Relaxed surfaces of MnTc2B (Cmcm)

Miller indices refer to the conventional cell with roughly a = 2.9 Å, b = 9.2 Å, c = 7.1 Å. A slab's termination, or an adsorbate's site, needn't be the most stable one. Unless it was free, the lattice is the bulk crystal's, which may come from another functional.

A (010) slab (6 B, 6 Mn and 12 Tc atoms), relaxed in r2SCAN:
24
Lattice="2.9779 0 0 0 7.0993 0 0 0 27.6187" pbc="T T F"
B 0 1.775 7.76
Tc 1.489 0.369 8.219
Tc 1.489 3.181 8.219
Mn 0 5.324 8.669
Mn 0 1.775 10.037
Tc 1.489 3.962 10.545
Tc 1.489 6.687 10.545
B 0 5.324 11.503
B 1.489 1.775 11.75
Tc 0 0.382 12.586
Tc 0 3.168 12.586
Mn 1.489 5.324 13.186
Mn 1.489 1.775 14.434
Tc 0 3.932 15.034
Tc 0 6.717 15.034
B 1.489 5.324 15.871
B 0 1.775 16.118
Tc 1.489 0.412 17.075
Tc 1.489 3.138 17.075
Mn 0 5.324 17.583
Mn 0 1.775 18.951
Tc 1.489 3.918 19.401
Tc 1.489 6.73 19.401
B 0 5.324 19.86

A (010) slab (6 B, 6 Mn and 12 Tc atoms), relaxed in r2SCAN:
24
Lattice="2.9779 0 0 0 7.0993 0 0 0 26.5689" pbc="T T F"
Mn 0 1.775 7.218
Tc 1.489 4.02 7.832
Tc 1.489 6.629 7.832
B 0 5.324 8.78
B 1.489 1.775 8.939
Tc 0 0.389 9.79
Tc 0 3.161 9.79
Mn 1.489 5.324 10.463
Mn 1.489 1.775 11.705
Tc 0 3.939 12.274
Tc 0 6.71 12.274
B 1.489 5.324 13.141
B 0 1.775 13.427
Tc 1.489 0.389 14.295
Tc 1.489 3.161 14.295
Mn 0 5.324 14.864
Mn 0 1.775 16.106
Tc 1.489 3.939 16.779
Tc 1.489 6.71 16.779
B 0 5.324 17.63
B 1.489 1.775 17.789
Tc 0 0.47 18.737
Tc 0 3.079 18.737
Mn 1.489 5.324 19.351

A (130) slab (10 B, 10 Mn and 20 Tc atoms), relaxed in r2SCAN:
40
Lattice="6.3219 0 0 0 7.0993 0 0 0 24.0939" pbc="T T F"
B 4.78 1.775 7.308
Mn 0.662 1.775 7.458
Tc 3.051 0.446 7.679
Tc 3.051 3.103 7.679
Tc 5.442 3.907 8.048
Tc 5.442 6.742 8.048
B 3.789 5.324 8.145
Mn 1.518 5.324 8.207
B 2.531 1.775 9.289
Mn 4.879 1.775 9.567
Tc 0.881 0.363 9.763
Tc 0.881 3.186 9.763
Tc 3.421 3.979 10.026
Tc 3.421 6.67 10.026
Mn 5.784 5.324 10.412
B 1.754 5.324 10.567
B 0.43 1.775 11.411
Mn 2.711 1.775 11.567
Tc 5.088 0.39 11.853
Tc 5.088 3.16 11.853
Tc 1.263 3.94 12.241
Tc 1.263 6.709 12.241
Mn 3.64 5.324 12.527
B 5.921 5.324 12.683
B 4.596 1.775 13.527
Mn 0.567 1.775 13.682
Tc 2.929 0.429 14.068
Tc 2.929 3.12 14.068
Tc 5.47 3.913 14.331
Tc 5.47 6.736 14.331
Mn 1.472 5.324 14.527
B 3.819 5.324 14.805
B 2.562 1.775 15.949
Mn 4.832 1.775 15.887
Tc 0.909 0.357 16.046
Tc 0.909 3.193 16.046
Tc 3.299 3.996 16.415
Tc 3.299 6.653 16.415
Mn 5.688 5.324 16.636
B 1.57 5.324 16.786

A (021) slab (6 B, 6 Mn and 12 Tc atoms), relaxed in r2SCAN:
24
Lattice="2.9779 0 0 1.489 8.3913 0 0 0 24.9951" pbc="T T F"
Mn 2.978 0.665 7
Tc 2.978 6.91 7.945
Tc 1.489 2.664 8.209
B 1.489 5.452 8.248
Tc 1.489 0.442 9.403
Tc 2.978 4.477 9.364
B 2.978 2.118 9.68
Mn 1.489 6.69 10.218
Mn 1.489 2.966 11.143
Tc 2.978 0.779 11.584
B 2.978 7.562 11.708
Tc 2.978 5.113 11.836
Tc 1.489 6.814 13.163
B 1.489 4.364 13.291
Tc 2.978 2.756 13.414
Mn 1.489 0.569 13.855
Mn 2.978 5.237 14.781
B 2.978 1.417 15.318
Tc 1.489 3.093 15.595
Tc 1.489 7.45 15.635
Tc 1.489 0.871 16.789
B 2.978 6.475 16.75
Tc 1.489 5.016 17.053
Mn 2.978 2.87 17.998

A (131) slab (12 B, 12 Mn and 24 Tc atoms), relaxed in r2SCAN:
48
Lattice="6.3219 0 0 2.1041 7.4054 0 0 0 25.9683" pbc="T T F"
Tc 5.482 2.297 7.492
Mn 1.578 3.496 7.883
B 4.779 7.153 7.914
B 3.811 3.603 7.98
Tc 3.09 5.822 7.983
Mn 7.011 7.076 7.964
Tc 5.499 4.916 8.078
Tc 0.9 0.983 8.638
Tc 3.441 1.639 8.971
Mn 5.791 2.872 9.91
Tc 7.203 5.155 9.926
B 2.596 6.569 9.901
Tc 3.405 4.292 10.024
B 1.821 2.782 10.098
Mn 4.865 6.554 10.093
Tc 5.099 0.379 10.614
Tc 1.246 1.024 11.272
Mn 3.629 2.251 11.815
Tc 5.123 4.556 11.926
B 6.779 6.017 11.926
B 5.908 2.245 12.056
Tc 1.273 3.673 12.057
Mn 2.716 5.938 12.05
Tc 5.077 7.182 12.729
Tc 5.491 0.434 13.239
Mn 1.53 1.678 13.919
Tc 2.973 3.943 13.912
B 4.66 5.371 13.913
B 3.789 1.598 14.042
Tc 5.445 3.059 14.043
Mn 6.94 5.364 14.154
Tc 3 6.591 14.697
Tc 5.47 7.237 15.355
Mn 5.703 1.062 15.876
Tc 7.163 3.324 15.944
B 2.425 4.834 15.871
Tc 3.365 2.46 16.043
B 1.651 1.046 16.068
Mn 4.778 4.743 16.059
Tc 7.127 5.977 16.999
Tc 3.347 6.633 17.331
Tc 5.069 2.699 17.89
Mn 3.557 0.54 18.006
Tc 1.157 1.794 17.985
B 6.757 4.012 17.989
B 5.789 0.464 18.054
Mn 2.668 4.119 18.086
Tc 5.088 5.321 18.477

A (041) slab (10 B, 10 Mn and 20 Tc atoms), relaxed in r2SCAN:
40
Lattice="2.9779 0 0 1.489 14.8867 0 0 0 24.6661" pbc="T T F"
Tc 1.489 14.668 7.331
Mn 2.978 6.424 7.897
B 2.978 2.54 8.079
Tc 1.489 4.03 8.143
Mn 2.978 10.005 8.08
Tc 1.489 12.32 8.123
B 2.978 13.852 8.675
Tc 1.489 1.287 8.879
Tc 1.489 8.171 9.417
B 1.489 10.516 9.758
Tc 1.489 5.485 10.037
Tc 2.978 12.079 10.24
Mn 2.978 3.223 10.296
Mn 1.489 14.327 10.308
B 2.978 7.064 10.548
Tc 2.978 9.524 11.068
Tc 1.489 1.352 11.49
B 1.489 3.753 11.929
Tc 2.978 5.339 12.223
Mn 1.489 7.554 12.201
Tc 2.978 13.58 12.445
Mn 1.489 11.366 12.467
B 2.978 0.28 12.739
Tc 2.978 2.681 13.178
Tc 2.978 9.395 13.6
B 2.978 11.856 14.12
Mn 1.489 0.809 14.372
Mn 1.489 4.592 14.36
Tc 2.978 6.84 14.429
Tc 1.489 13.434 14.631
B 1.489 8.403 14.91
Tc 1.489 10.748 15.251
Tc 2.978 2.746 15.789
B 2.978 5.068 15.993
Tc 2.978 0.003 16.525
Tc 1.489 6.599 16.545
B 1.489 1.493 16.589
Mn 2.978 8.915 16.588
Mn 2.978 12.496 16.771
Tc 1.489 4.252 17.337

A (112) slab (10 B, 10 Mn and 20 Tc atoms), relaxed in r2SCAN:
40
Lattice="4.7149 0 0 1.8808 9.0738 0 0 0 24.3882" pbc="T T F"
B 2.592 3.708 7.321
Tc 3.548 5.58 7.376
Mn 4.633 7.989 7.587
Tc 2.604 1.64 7.769
Mn 4.901 3.186 7.811
Tc 0.232 0.502 7.927
B 2.417 7.413 8.112
Tc 5.815 5.614 8.385
B 1.311 1.965 9.456
Tc 2.632 3.756 9.472
Mn 3.621 6.226 9.826
Tc 3.561 8.891 9.941
Tc 5.911 7.773 10.014
Mn 3.921 1.415 10.104
Tc 4.962 3.888 10.549
B 1.573 5.66 10.533
Tc 1.678 1.958 11.636
B 0.353 0.195 11.668
Mn 2.688 4.437 12.066
Tc 2.617 7.13 12.14
Tc 4.932 6.014 12.248
Mn 4.861 8.708 12.322
B 5.316 3.876 12.721
Tc 3.991 2.113 12.753
Tc 0.706 0.182 13.84
B 5.977 7.484 13.855
Mn 1.748 2.655 14.285
Tc 3.989 4.254 14.448
Tc 1.638 5.372 14.374
Mn 3.928 6.919 14.562
Tc 3.036 0.314 14.917
B 4.357 2.105 14.932
Tc 1.733 7.53 16.003
B 5.13 5.73 16.274
Tc 5.437 3.567 16.462
Mn 0.768 0.883 16.577
Tc 3.064 2.429 16.62
Mn 2.916 5.154 16.801
Tc 4 7.563 17.011
B 3.078 0.361 17.067
